Relaxed structures from a DFT study of an adlayer of N(CH3)3 on Al-terminated Ni2Al3(10-11)

They can include metastable forms and reference structures, such as a clean host or a free molecule. Learned potentials proposed many of the starting structures, and made any amorphous part.

A slab (Al60C6H18N2Ni30), relaxed in rev-vdW-DF2 with the first 50 atoms held:
116
Lattice="11.7163 0 0 -5.5533 10.3166 0 0 0 25" pbc="T T F"
Al 5.361 1.13 6
Al 1.908 3.193 6
Al -1.546 5.256 6
Al 6.716 7.32 6
Al 3.262 9.383 6
Al 2.685 0.572 6.107
Al 8.154 1.882 6.054
Al -0.769 2.635 6.107
Al 4.7 3.946 6.054
Al 7.493 4.698 6.107
Al 1.246 6.009 6.054
Al 4.039 6.762 6.107
Al -2.208 8.072 6.054
Al 0.585 8.825 6.107
Al 6.055 10.136 6.054
Ni 9.837 0.777 7.418
Ni 6.383 2.841 7.418
Ni 2.929 4.904 7.418
Ni -0.524 6.967 7.418
Ni -3.978 9.031 7.418
Ni 7.162 0.221 7.528
Ni 3.708 2.284 7.528
Ni 0.254 4.348 7.528
Ni -3.2 6.411 7.528
Ni 5.063 8.474 7.528
Al 2.598 0.427 8.839
Al -0.856 2.49 8.839
Al 7.407 4.553 8.839
Al 3.953 6.617 8.839
Al 0.499 8.68 8.839
Al 5.391 1.179 8.892
Al 8.184 1.932 8.946
Al 1.937 3.243 8.892
Al 4.73 3.995 8.946
Al -1.517 5.306 8.892
Al 1.276 6.059 8.946
Al 6.746 7.369 8.892
Al -2.178 8.122 8.946
Al 3.292 9.433 8.892
Al 6.085 10.185 8.946
Ni 7.074 0.074 10.257
Ni 3.62 2.138 10.257
Ni 0.166 4.201 10.257
Ni -3.287 6.264 10.257
Ni 4.975 8.328 10.257
Ni 0.945 1.582 10.366
Ni 9.207 3.645 10.366
Ni 5.753 5.708 10.366
Ni 2.299 7.771 10.366
Ni -1.155 9.835 10.366
Al 8.102 1.802 11.635
Al 6.009 10.052 11.635
Al 2.614 0.449 11.719
Al -0.84 2.517 11.712
Al 1.966 3.298 11.746
Al 4.647 3.841 11.691
Al 7.418 4.577 11.718
Al -1.481 5.358 11.746
Al 1.198 5.927 11.653
Al 3.954 6.609 11.682
Al -2.274 7.976 11.691
Al 0.492 8.677 11.682
Al 5.423 1.215 11.762
Al 6.762 7.415 11.763
Al 3.314 9.47 11.786
Ni 0.826 1.401 13.18
Ni 9.104 3.454 13.18
Ni 5.646 5.518 13.204
Ni 2.199 7.604 13.174
Ni -1.271 9.65 13.204
Ni 9.892 0.869 13.269
Ni 6.398 2.948 13.297
Ni 3.015 4.991 13.315
Ni -0.488 7.084 13.315
Ni -3.891 9.094 13.297
Al 5.269 1.175 14.434
Al 7.954 1.589 14.384
Al 1.928 3.169 14.409
Al -1.576 5.263 14.408
Al 1.088 5.744 14.413
Al 4.137 6.921 14.375
Al 6.799 7.26 14.434
Al 0.68 8.988 14.374
Al 5.893 9.821 14.384
Al 2.696 0.641 14.463
Al -0.714 2.726 14.471
Al 7.549 4.742 14.462
Al 3.264 9.386 14.515
Al 4.604 3.805 14.68
Al -2.285 7.921 14.68
N 4.701 3.97 16.926
H 5.427 5.962 16.942
N -2.184 8.083 16.926
H -0.794 9.683 16.943
H 6.819 3.989 17.023
H 3.645 5.805 17.005
H -0.068 8.047 17.001
H -3.194 9.945 17.027
H 6.077 2.368 17.113
H -4.252 8.51 17.119
H 3.642 2.161 17.229
H 2.625 3.623 17.202
H -1.481 6.099 17.198
H -3.253 6.279 17.226
C 5.975 3.414 17.436
C 4.595 5.381 17.364
C -0.898 8.672 17.363
C -3.287 8.927 17.439
C 3.587 3.212 17.543
C -2.307 6.739 17.54
H 5.997 3.471 18.54
H 4.621 5.44 18.468
H -0.858 8.721 18.468
H -3.246 8.974 18.544
H 3.65 3.288 18.644
H -2.271 6.83 18.642

A slab (Al60C9H27N3Ni30), relaxed in rev-vdW-DF2 with the first 50 atoms held:
129
Lattice="11.7163 0 0 -5.5533 10.3166 0 0 0 25" pbc="T T F"
Al 5.361 1.13 6
Al 1.908 3.193 6
Al -1.546 5.256 6
Al 6.716 7.32 6
Al 3.262 9.383 6
Al 2.685 0.572 6.107
Al 8.154 1.882 6.054
Al -0.769 2.635 6.107
Al 4.7 3.946 6.054
Al 7.493 4.698 6.107
Al 1.246 6.009 6.054
Al 4.039 6.762 6.107
Al -2.208 8.072 6.054
Al 0.585 8.825 6.107
Al 6.055 10.136 6.054
Ni 9.837 0.777 7.418
Ni 6.383 2.841 7.418
Ni 2.929 4.904 7.418
Ni -0.524 6.967 7.418
Ni -3.978 9.031 7.418
Ni 7.162 0.221 7.528
Ni 3.708 2.284 7.528
Ni 0.254 4.348 7.528
Ni -3.2 6.411 7.528
Ni 5.063 8.474 7.528
Al 2.598 0.427 8.839
Al -0.856 2.49 8.839
Al 7.407 4.553 8.839
Al 3.953 6.617 8.839
Al 0.499 8.68 8.839
Al 5.391 1.179 8.892
Al 8.184 1.932 8.946
Al 1.937 3.243 8.892
Al 4.73 3.995 8.946
Al -1.517 5.306 8.892
Al 1.276 6.059 8.946
Al 6.746 7.369 8.892
Al -2.178 8.122 8.946
Al 3.292 9.433 8.892
Al 6.085 10.185 8.946
Ni 7.074 0.074 10.257
Ni 3.62 2.138 10.257
Ni 0.166 4.201 10.257
Ni -3.287 6.264 10.257
Ni 4.975 8.328 10.257
Ni 0.945 1.582 10.366
Ni 9.207 3.645 10.366
Ni 5.753 5.708 10.366
Ni 2.299 7.771 10.366
Ni -1.155 9.835 10.366
Al 8.104 1.81 11.617
Al 4.662 3.866 11.619
Al 2.592 0.426 11.682
Al -0.854 2.503 11.707
Al 7.434 4.598 11.74
Al -1.479 5.353 11.749
Al 1.193 5.906 11.684
Al 3.962 6.623 11.704
Al 6.769 7.425 11.75
Al -2.258 7.987 11.65
Al 0.504 8.677 11.686
Al 5.988 10.04 11.684
Al 5.411 1.214 11.792
Al 1.972 3.275 11.772
Al 3.304 9.476 11.777
Ni 0.821 1.392 13.209
Ni 9.056 3.462 13.213
Ni 5.663 5.489 13.214
Ni 2.191 7.573 13.209
Ni -1.257 9.661 13.181
Ni 9.933 0.834 13.297
Ni 6.436 2.93 13.266
Ni 2.935 5.016 13.299
Ni -0.443 7.056 13.285
Ni -3.939 9.145 13.285
Al 7.961 1.506 14.312
Al 4.462 3.599 14.317
Al 2.769 0.729 14.379
Al -0.754 2.743 14.415
Al -1.569 5.257 14.405
Al 4.129 6.83 14.409
Al 6.73 7.3 14.406
Al -2.36 7.818 14.408
Al 0.683 8.969 14.389
Al 5.353 1.115 14.526
Al 1.821 3.226 14.456
Al 3.331 9.323 14.466
Al 7.497 4.703 14.62
Al 1.107 5.838 14.651
Al 5.97 9.934 14.652
H 7.415 2.341 16.87
H 9.012 3.163 16.923
H 5.414 3.607 16.88
N 7.352 4.457 16.874
H 5.472 5.402 16.939
N 1.192 6.037 16.936
H 3.037 7.066 16.944
N 6.11 10.115 16.937
H 1.873 0.684 16.965
H -0.193 1.909 16.953
H 3.152 5.28 17.048
H -0.601 7.157 17.012
H 0.894 8.134 16.98
H -3.694 9.213 17.006
H 9.963 1.032 17.061
H -0.417 4.691 17.22
H -2.603 5.568 17.23
H 7.619 6.524 17.228
H 5.856 8.034 17.218
C 7.976 3.187 17.296
H 1.198 3.951 17.281
C 5.941 4.476 17.305
H 4.359 8.989 17.289
C 11.011 1.04 17.395
C 2.591 6.162 17.387
C 0.431 7.221 17.386
C -4.196 10.119 17.378
C 8.06 5.569 17.544
C 0.613 4.835 17.575
C 5.42 8.976 17.578
H 7.973 3.103 18.4
H 5.872 4.432 18.41
H 11.05 1.113 18.5
H 2.637 6.231 18.492
H 0.428 7.277 18.492
H -4.14 10.15 18.483
H 7.987 5.456 18.643
H 0.629 4.95 18.677
H 5.515 9.049 18.679

A slab (Al60C9H27N3Ni30), relaxed in rev-vdW-DF2 with the first 50 atoms held:
129
Lattice="11.7163 0 0 -5.5533 10.3166 0 0 0 25" pbc="T T F"
Al 5.361 1.13 6
Al 1.908 3.193 6
Al -1.546 5.256 6
Al 6.716 7.32 6
Al 3.262 9.383 6
Al 2.685 0.572 6.107
Al 8.154 1.882 6.054
Al -0.769 2.635 6.107
Al 4.7 3.946 6.054
Al 7.493 4.698 6.107
Al 1.246 6.009 6.054
Al 4.039 6.762 6.107
Al -2.208 8.072 6.054
Al 0.585 8.825 6.107
Al 6.055 10.136 6.054
Ni 9.837 0.777 7.418
Ni 6.383 2.841 7.418
Ni 2.929 4.904 7.418
Ni -0.524 6.967 7.418
Ni -3.978 9.031 7.418
Ni 7.162 0.221 7.528
Ni 3.708 2.284 7.528
Ni 0.254 4.348 7.528
Ni -3.2 6.411 7.528
Ni 5.063 8.474 7.528
Al 2.598 0.427 8.839
Al -0.856 2.49 8.839
Al 7.407 4.553 8.839
Al 3.953 6.617 8.839
Al 0.499 8.68 8.839
Al 5.391 1.179 8.892
Al 8.184 1.932 8.946
Al 1.937 3.243 8.892
Al 4.73 3.995 8.946
Al -1.517 5.306 8.892
Al 1.276 6.059 8.946
Al 6.746 7.369 8.892
Al -2.178 8.122 8.946
Al 3.292 9.433 8.892
Al 6.085 10.185 8.946
Ni 7.074 0.074 10.257
Ni 3.62 2.138 10.257
Ni 0.166 4.201 10.257
Ni -3.287 6.264 10.257
Ni 4.975 8.328 10.257
Ni 0.945 1.582 10.366
Ni 9.207 3.645 10.366
Ni 5.753 5.708 10.366
Ni 2.299 7.771 10.366
Ni -1.155 9.835 10.366
Al 1.195 5.937 11.618
Al -2.247 7.994 11.617
Al 2.609 0.434 11.706
Al 5.415 1.235 11.749
Al 8.103 1.797 11.651
Al -0.853 2.484 11.683
Al 4.634 3.85 11.684
Al 7.401 4.554 11.684
Al 3.954 6.628 11.705
Al 0.526 8.725 11.741
Al 3.329 9.48 11.749
Al 6.002 10.031 11.683
Al 1.949 3.287 11.773
Al -1.497 5.34 11.792
Al 6.779 7.4 11.775
Ni 0.836 1.382 13.208
Ni 9.103 3.472 13.179
Ni 5.629 5.518 13.209
Ni 2.149 7.588 13.214
Ni -1.246 9.615 13.214
Ni 9.919 0.865 13.287
Ni 6.422 2.954 13.287
Ni 3.024 4.961 13.296
Ni -0.471 7.056 13.267
Ni -3.973 9.14 13.295
Al 1.053 5.633 14.315
Al -2.448 7.723 14.312
Al 2.772 0.637 14.414
Al 5.374 1.109 14.405
Al 8.003 1.629 14.411
Al -0.672 2.782 14.38
Al 7.576 4.853 14.384
Al 4.057 6.871 14.411
Al 3.236 9.386 14.406
Al 1.975 3.132 14.46
Al -1.556 5.241 14.527
Al 6.63 7.35 14.463
Al 4.611 3.743 14.65
Al 0.587 8.827 14.621
Al 5.918 9.962 14.65
H 1.792 0.688 16.949
N 4.729 3.92 16.934
H 4.617 6.031 16.943
H 0.597 6.468 16.878
H 2.156 7.36 16.933
H -1.457 7.641 16.874
N 0.441 8.578 16.876
H -1.48 9.437 16.929
N 6.019 10.156 16.935
H 9.891 1.121 17.019
H -0.245 1.956 16.967
H 6.629 2.994 17.021
H 6.665 4.78 16.976
H 3.044 5.176 17.042
H -3.819 9.215 17.047
H 6.156 0.339 17.231
H 4.442 1.843 17.213
H 4.288 8.973 17.216
H 2.144 9.78 17.23
H 2.959 2.819 17.275
C 1.12 7.34 17.303
H 5.824 8.082 17.279
C -0.972 8.534 17.3
C 10.929 1.092 17.383
C 6.136 3.906 17.387
C 4.089 5.171 17.384
C -4.294 10.146 17.388
C 1.093 9.724 17.545
C 4.018 2.791 17.571
C 5.326 9.017 17.573
H 1.117 7.257 18.407
H -1.045 8.489 18.404
H 10.94 1.155 18.488
H 6.184 3.941 18.493
H 4.12 5.247 18.489
H -4.243 10.208 18.493
H 1.026 9.607 18.645
H 4.106 2.864 18.672
H 5.351 9.13 18.675

A slab (Al60C9H27N3Ni30), relaxed in rev-vdW-DF2 with the first 50 atoms held:
129
Lattice="11.7163 0 0 -5.5533 10.3166 0 0 0 25" pbc="T T F"
Al 5.361 1.13 6
Al 1.908 3.193 6
Al -1.546 5.256 6
Al 6.716 7.32 6
Al 3.262 9.383 6
Al 2.685 0.572 6.107
Al 8.154 1.882 6.054
Al -0.769 2.635 6.107
Al 4.7 3.946 6.054
Al 7.493 4.698 6.107
Al 1.246 6.009 6.054
Al 4.039 6.762 6.107
Al -2.208 8.072 6.054
Al 0.585 8.825 6.107
Al 6.055 10.136 6.054
Ni 9.837 0.777 7.418
Ni 6.383 2.841 7.418
Ni 2.929 4.904 7.418
Ni -0.524 6.967 7.418
Ni -3.978 9.031 7.418
Ni 7.162 0.221 7.528
Ni 3.708 2.284 7.528
Ni 0.254 4.348 7.528
Ni -3.2 6.411 7.528
Ni 5.063 8.474 7.528
Al 2.598 0.427 8.839
Al -0.856 2.49 8.839
Al 7.407 4.553 8.839
Al 3.953 6.617 8.839
Al 0.499 8.68 8.839
Al 5.391 1.179 8.892
Al 8.184 1.932 8.946
Al 1.937 3.243 8.892
Al 4.73 3.995 8.946
Al -1.517 5.306 8.892
Al 1.276 6.059 8.946
Al 6.746 7.369 8.892
Al -2.178 8.122 8.946
Al 3.292 9.433 8.892
Al 6.085 10.185 8.946
Ni 7.074 0.074 10.257
Ni 3.62 2.138 10.257
Ni 0.166 4.201 10.257
Ni -3.287 6.264 10.257
Ni 4.975 8.328 10.257
Ni 0.945 1.582 10.366
Ni 9.207 3.645 10.366
Ni 5.753 5.708 10.366
Ni 2.299 7.771 10.366
Ni -1.155 9.835 10.366
Al 1.196 5.937 11.617
Al -2.247 7.993 11.618
Al 2.608 0.433 11.705
Al 5.415 1.235 11.749
Al 8.103 1.797 11.65
Al -0.852 2.486 11.684
Al 4.634 3.85 11.683
Al 7.401 4.554 11.683
Al 3.954 6.629 11.705
Al 0.525 8.725 11.74
Al 3.329 9.48 11.749
Al 6.002 10.032 11.684
Al 1.949 3.287 11.775
Al -1.497 5.34 11.792
Al 6.779 7.401 11.774
Ni 0.836 1.383 13.209
Ni 9.104 3.472 13.18
Ni 5.629 5.519 13.208
Ni 2.148 7.588 13.214
Ni -1.245 9.616 13.213
Ni 9.918 0.866 13.285
Ni 6.422 2.955 13.285
Ni 3.025 4.961 13.297
Ni -0.472 7.056 13.266
Ni -3.973 9.142 13.298
Al 1.054 5.633 14.313
Al -2.447 7.725 14.315
Al 2.773 0.639 14.411
Al 5.375 1.11 14.405
Al 8.002 1.629 14.408
Al -0.672 2.781 14.385
Al 7.576 4.855 14.381
Al 4.056 6.871 14.412
Al 3.237 9.385 14.405
Al 1.976 3.133 14.463
Al -1.555 5.241 14.526
Al 6.63 7.352 14.461
Al 0.586 8.829 14.62
Al 4.615 3.744 14.651
Al 5.915 9.963 14.65
H 1.721 0.808 16.947
N 4.751 3.92 16.934
H 4.646 6.031 16.95
H 0.507 6.469 16.873
H 2.1 7.299 16.929
H -1.5 7.725 16.875
N 0.435 8.585 16.873
H -1.45 9.521 16.93
N 6.001 10.163 16.934
H 9.801 1.028 17.007
H -0.386 1.954 16.975
H 6.647 2.986 17.008
H 6.691 4.774 16.969
H 3.071 5.181 17.053
H -3.784 9.336 17.053
H 6.241 0.337 17.226
H 4.463 1.842 17.215
H 4.346 8.874 17.212
H 2.188 9.71 17.23
H 2.981 2.82 17.281
C 1.064 7.319 17.299
H 5.934 8.081 17.283
C -0.978 8.598 17.3
C 10.835 1.058 17.381
C 6.16 3.9 17.379
C 4.117 5.172 17.391
C -4.313 10.239 17.389
C 1.135 9.702 17.543
C 4.04 2.792 17.573
C 5.378 8.984 17.573
H 1.058 7.236 18.403
H -1.05 8.556 18.404
H 10.833 1.116 18.487
H 6.213 3.931 18.485
H 4.154 5.244 18.496
H -4.268 10.307 18.494
H 1.062 9.589 18.642
H 4.134 2.863 18.675
H 5.392 9.101 18.674

A slab (Al60C9H27N3Ni30), relaxed in rev-vdW-DF2 with the first 50 atoms held:
129
Lattice="11.7163 0 0 -5.5533 10.3166 0 0 0 25" pbc="T T F"
Al 5.361 1.13 6
Al 1.908 3.193 6
Al -1.546 5.256 6
Al 6.716 7.32 6
Al 3.262 9.383 6
Al 2.685 0.572 6.107
Al 8.154 1.882 6.054
Al -0.769 2.635 6.107
Al 4.7 3.946 6.054
Al 7.493 4.698 6.107
Al 1.246 6.009 6.054
Al 4.039 6.762 6.107
Al -2.208 8.072 6.054
Al 0.585 8.825 6.107
Al 6.055 10.136 6.054
Ni 9.837 0.777 7.418
Ni 6.383 2.841 7.418
Ni 2.929 4.904 7.418
Ni -0.524 6.967 7.418
Ni -3.978 9.031 7.418
Ni 7.162 0.221 7.528
Ni 3.708 2.284 7.528
Ni 0.254 4.348 7.528
Ni -3.2 6.411 7.528
Ni 5.063 8.474 7.528
Al 2.598 0.427 8.839
Al -0.856 2.49 8.839
Al 7.407 4.553 8.839
Al 3.953 6.617 8.839
Al 0.499 8.68 8.839
Al 5.391 1.179 8.892
Al 8.184 1.932 8.946
Al 1.937 3.243 8.892
Al 4.73 3.995 8.946
Al -1.517 5.306 8.892
Al 1.276 6.059 8.946
Al 6.746 7.369 8.892
Al -2.178 8.122 8.946
Al 3.292 9.433 8.892
Al 6.085 10.185 8.946
Ni 7.074 0.074 10.257
Ni 3.62 2.138 10.257
Ni 0.166 4.201 10.257
Ni -3.287 6.264 10.257
Ni 4.975 8.328 10.257
Ni 0.945 1.582 10.366
Ni 9.207 3.645 10.366
Ni 5.753 5.708 10.366
Ni 2.299 7.771 10.366
Ni -1.155 9.835 10.366
Al 8.115 1.803 11.617
Al 1.195 5.924 11.65
Al 6.004 10.063 11.617
Al 2.6 0.439 11.706
Al -0.829 2.535 11.74
Al 1.974 3.29 11.749
Al 4.647 3.842 11.684
Al 7.417 4.56 11.705
Al -1.493 5.361 11.75
Al 3.957 6.612 11.684
Al -2.274 7.976 11.684
Al 0.493 8.681 11.684
Al 5.425 1.211 11.774
Al 6.758 7.414 11.774
Al 3.312 9.466 11.792
Ni 0.794 1.398 13.213
Ni 9.117 3.425 13.213
Ni 5.646 5.51 13.209
Ni 2.196 7.598 13.181
Ni -1.278 9.646 13.209
Ni 9.89 0.866 13.266
Ni 6.389 2.952 13.298
Ni 3.011 4.992 13.285
Ni -0.485 7.08 13.284
Ni -3.882 9.087 13.298
Al 7.915 1.535 14.314
Al 5.862 9.759 14.313
Al 2.7 0.68 14.413
Al 1.884 3.194 14.406
Al 7.582 4.765 14.411
Al -1.533 5.235 14.406
Al 1.094 5.753 14.406
Al 4.138 6.908 14.384
Al 0.667 8.98 14.384
Al 5.275 1.162 14.46
Al 6.785 7.259 14.461
Al 3.253 9.368 14.526
Al -0.767 2.638 14.62
Al 4.562 3.775 14.651
Al -2.292 7.869 14.651
H 10.902 0.275 16.872
H 0.767 1.126 16.928
H 8.878 1.504 16.874
N -0.915 2.389 16.874
H 8.904 3.3 16.932
N 4.647 3.98 16.935
H 6.525 4.952 16.947
N -2.148 8.038 16.936
H -2.173 10.151 16.95
H 2.888 5.152 17.006
H 4.412 6.086 16.974
H -0.286 7.036 17.005
H -0.178 8.82 16.973
H 6.583 3.163 17.056
H -3.779 9.362 17.06
H 3 2.682 17.214
H 0.822 3.54 17.229
H -0.694 4.461 17.231
H -2.515 5.973 17.215
C -0.269 1.132 17.298
H 4.593 1.897 17.284
C 9.388 2.383 17.3
H 7.758 7.007 17.286
C 6.049 4.064 17.39
C 3.921 5.187 17.381
C -0.74 7.965 17.38
C -2.732 9.313 17.393
C -0.231 3.515 17.544
C 4.032 2.797 17.574
C -2.9 6.937 17.576
H -0.273 1.048 18.402
H 9.317 2.338 18.405
H 6.094 4.134 18.495
H 3.918 5.246 18.487
H -0.686 7.99 18.486
H -2.69 9.385 18.498
H -0.3 3.399 18.643
H 4.046 2.914 18.675
H -2.803 7.004 18.677

A slab (Al60C12H36N4Ni30), relaxed in rev-vdW-DF2 with the first 50 atoms held:
142
Lattice="11.7163 0 0 -5.5533 10.3166 0 0 0 25" pbc="T T F"
Al 5.361 1.13 6
Al 1.908 3.193 6
Al -1.546 5.256 6
Al 6.716 7.32 6
Al 3.262 9.383 6
Al 2.685 0.572 6.107
Al 8.154 1.882 6.054
Al -0.769 2.635 6.107
Al 4.7 3.946 6.054
Al 7.493 4.698 6.107
Al 1.246 6.009 6.054
Al 4.039 6.762 6.107
Al -2.208 8.072 6.054
Al 0.585 8.825 6.107
Al 6.055 10.136 6.054
Ni 9.837 0.777 7.418
Ni 6.383 2.841 7.418
Ni 2.929 4.904 7.418
Ni -0.524 6.967 7.418
Ni -3.978 9.031 7.418
Ni 7.162 0.221 7.528
Ni 3.708 2.284 7.528
Ni 0.254 4.348 7.528
Ni -3.2 6.411 7.528
Ni 5.063 8.474 7.528
Al 2.598 0.427 8.839
Al -0.856 2.49 8.839
Al 7.407 4.553 8.839
Al 3.953 6.617 8.839
Al 0.499 8.68 8.839
Al 5.391 1.179 8.892
Al 8.184 1.932 8.946
Al 1.937 3.243 8.892
Al 4.73 3.995 8.946
Al -1.517 5.306 8.892
Al 1.276 6.059 8.946
Al 6.746 7.369 8.892
Al -2.178 8.122 8.946
Al 3.292 9.433 8.892
Al 6.085 10.185 8.946
Ni 7.074 0.074 10.257
Ni 3.62 2.138 10.257
Ni 0.166 4.201 10.257
Ni -3.287 6.264 10.257
Ni 4.975 8.328 10.257
Ni 0.945 1.582 10.366
Ni 9.207 3.645 10.366
Ni 5.753 5.708 10.366
Ni 2.299 7.771 10.366
Ni -1.155 9.835 10.366
Al 4.654 3.876 11.612
Al 1.21 5.93 11.623
Al 2.61 0.435 11.703
Al 8.092 1.789 11.685
Al -0.852 2.506 11.708
Al 7.418 4.585 11.73
Al -1.476 5.348 11.747
Al 3.979 6.664 11.74
Al 6.781 7.42 11.744
Al -2.264 7.975 11.684
Al 0.515 8.694 11.715
Al 3.315 9.488 11.749
Al 6.005 10.055 11.65
Al 5.407 1.228 11.756
Al 1.959 3.278 11.783
Ni 0.841 1.404 13.181
Ni 9.085 3.462 13.2
Ni 5.601 5.522 13.204
Ni 2.211 7.552 13.215
Ni -1.258 9.635 13.209
Ni 9.868 0.885 13.299
Ni 6.477 2.892 13.298
Ni 2.978 4.993 13.263
Ni -0.518 7.081 13.299
Ni -3.899 9.117 13.288
Al 4.501 3.563 14.303
Al 1.009 5.67 14.332
Al 2.778 0.703 14.423
Al 5.44 1.057 14.421
Al -0.709 2.754 14.435
Al -1.647 5.293 14.403
Al 6.712 7.298 14.397
Al 0.669 8.87 14.441
Al 3.264 9.359 14.404
Al 5.9 9.872 14.412
Al 1.885 3.176 14.5
Al 7.476 4.767 14.474
Al 4.046 6.75 14.626
Al 8.082 1.718 14.669
Al -2.338 7.915 14.659
H 3.816 4.336 16.864
H 5.484 5.031 16.866
H 1.933 5.736 16.906
N 3.925 6.451 16.867
N -2.279 8.103 16.944
N 8.18 1.918 16.97
H 9.849 3.226 17.006
H 8.26 4.028 17.024
H 2.115 7.526 16.991
H -4.267 8.823 17.021
H -0.698 9.502 16.971
H -3.013 10.086 16.995
H 9.957 0.78 17.107
H 6.228 2.718 17.101
H -0.199 7.786 17.078
H 6.324 0.945 17.234
H 8.142 6.451 17.204
H 5.783 7.368 17.247
H 4.401 8.484 17.214
H 2.885 10.16 17.223
C 4.461 5.133 17.264
H -1.838 6.059 17.258
C 2.526 6.563 17.33
H 1.121 2.051 17.404
C 8.827 3.169 17.413
C -0.944 8.524 17.41
C -3.273 9.096 17.401
C 8.938 0.778 17.522
C 6.811 1.887 17.522
C 4.732 7.49 17.541
C -2.594 6.798 17.564
H 3.497 1.86 17.767
H 4.478 5.046 18.367
H 2.48 6.496 18.434
C 0.99 2.365 18.452
H 0.142 3.065 18.489
H 8.86 3.211 18.521
H -0.923 8.595 18.516
H -3.286 9.144 18.507
H 8.982 0.845 18.627
H 6.843 1.972 18.627
H 4.634 7.39 18.64
H -2.597 6.896 18.668
C 3.351 2.157 18.819
N 2.194 3.028 18.925
H 0.729 1.468 19.067
H 4.253 2.691 19.159
H 3.249 1.233 19.438
C 2.027 3.533 20.275
H 1.174 4.229 20.31
H 2.932 4.076 20.588
H 1.838 2.722 21.018

A slab (Al60C12H36N4Ni30), relaxed in rev-vdW-DF2 with the first 50 atoms held:
142
Lattice="11.7163 0 0 -5.5533 10.3166 0 0 0 25" pbc="T T F"
Al 5.361 1.13 6
Al 1.908 3.193 6
Al -1.546 5.256 6
Al 6.716 7.32 6
Al 3.262 9.383 6
Al 2.685 0.572 6.107
Al 8.154 1.882 6.054
Al -0.769 2.635 6.107
Al 4.7 3.946 6.054
Al 7.493 4.698 6.107
Al 1.246 6.009 6.054
Al 4.039 6.762 6.107
Al -2.208 8.072 6.054
Al 0.585 8.825 6.107
Al 6.055 10.136 6.054
Ni 9.837 0.777 7.418
Ni 6.383 2.841 7.418
Ni 2.929 4.904 7.418
Ni -0.524 6.967 7.418
Ni -3.978 9.031 7.418
Ni 7.162 0.221 7.528
Ni 3.708 2.284 7.528
Ni 0.254 4.348 7.528
Ni -3.2 6.411 7.528
Ni 5.063 8.474 7.528
Al 2.598 0.427 8.839
Al -0.856 2.49 8.839
Al 7.407 4.553 8.839
Al 3.953 6.617 8.839
Al 0.499 8.68 8.839
Al 5.391 1.179 8.892
Al 8.184 1.932 8.946
Al 1.937 3.243 8.892
Al 4.73 3.995 8.946
Al -1.517 5.306 8.892
Al 1.276 6.059 8.946
Al 6.746 7.369 8.892
Al -2.178 8.122 8.946
Al 3.292 9.433 8.892
Al 6.085 10.185 8.946
Ni 7.074 0.074 10.257
Ni 3.62 2.138 10.257
Ni 0.166 4.201 10.257
Ni -3.287 6.264 10.257
Ni 4.975 8.328 10.257
Ni 0.945 1.582 10.366
Ni 9.207 3.645 10.366
Ni 5.753 5.708 10.366
Ni 2.299 7.771 10.366
Ni -1.155 9.835 10.366
Al 8.112 1.797 11.625
Al 4.645 3.867 11.617
Al 1.204 5.935 11.643
Al 6 10.068 11.626
Al 2.6 0.447 11.704
Al 5.419 1.222 11.726
Al -0.862 2.504 11.714
Al 7.443 4.605 11.75
Al 3.967 6.625 11.712
Al 6.756 7.432 11.748
Al -2.269 7.965 11.682
Al 0.515 8.684 11.705
Al 1.955 3.272 11.805
Al -1.469 5.342 11.758
Al 3.3 9.456 11.836
Ni -1.253 9.666 13.146
Ni 0.809 1.412 13.212
Ni 6.413 2.904 13.215
Ni 9.039 3.463 13.235
Ni 5.677 5.477 13.205
Ni 2.224 7.572 13.249
Ni 9.905 0.833 13.309
Ni 2.94 5.005 13.273
Ni -0.529 7.089 13.299
Ni -3.865 9.086 13.28
Al 7.944 1.516 14.328
Al 4.47 3.626 14.328
Al 5.904 9.725 14.321
Al 2.718 0.683 14.423
Al 5.324 1.109 14.386
Al -0.754 2.806 14.419
Al -1.81 5.382 14.403
Al 0.96 5.68 14.371
Al 4.208 6.842 14.419
Al 6.953 7.154 14.388
Al 0.672 8.928 14.41
Al 1.857 3.185 14.57
Al 7.365 4.517 14.704
Al -2.204 8.09 14.719
Al 3.297 9.329 14.68
H 6.446 2.111 16.827
H 4.081 0.183 16.953
H 8.783 2.871 16.964
H 5.14 3.305 16.952
N 7.089 4.122 16.984
N -2.06 8.467 16.988
H -3.728 9.749 17.017
H 3.343 7.119 17.122
H -4.122 8.028 17.129
H 5.353 8.373 17.134
H -0.137 9.331 17.053
H 5.639 5.638 17.222
H -0.582 6.983 17.247
H 1.764 7.935 17.182
N 3.433 9.215 17.159
H 7.259 0.078 17.346
C 6.143 3.044 17.321
H 9.129 4.565 17.293
H 1.601 5.415 17.313
H -2.257 6.401 17.312
H 5.317 10.154 17.261
H -0.351 4.088 17.393
H 7.323 6.164 17.428
C -1.153 9.551 17.411
H 8.802 0.96 17.453
C 8.419 3.757 17.501
H 3.205 4.683 17.536
C -3.416 8.795 17.468
N 1.587 3.352 17.637
C 6.618 5.355 17.64
C -1.592 7.216 17.614
C 2.794 7.963 17.569
C 4.832 9.223 17.598
C 8.282 0.039 17.744
H -0.251 2.344 17.729
H 3.362 2.28 17.944
C 2.162 4.66 17.887
C 0.178 3.326 17.986
H 1.865 1.329 18.086
C 2.326 2.301 18.311
H 6.104 2.899 18.42
H -1.155 9.639 18.517
H 8.379 3.556 18.59
H -3.43 8.873 18.574
H 6.533 5.205 18.734
H -1.581 7.312 18.718
H 2.786 7.859 18.674
H 4.902 9.156 18.705
H 2.701 10.287 18.852
H 2.136 4.936 18.968
H 0.008 3.518 19.073
H 2.339 2.437 19.418
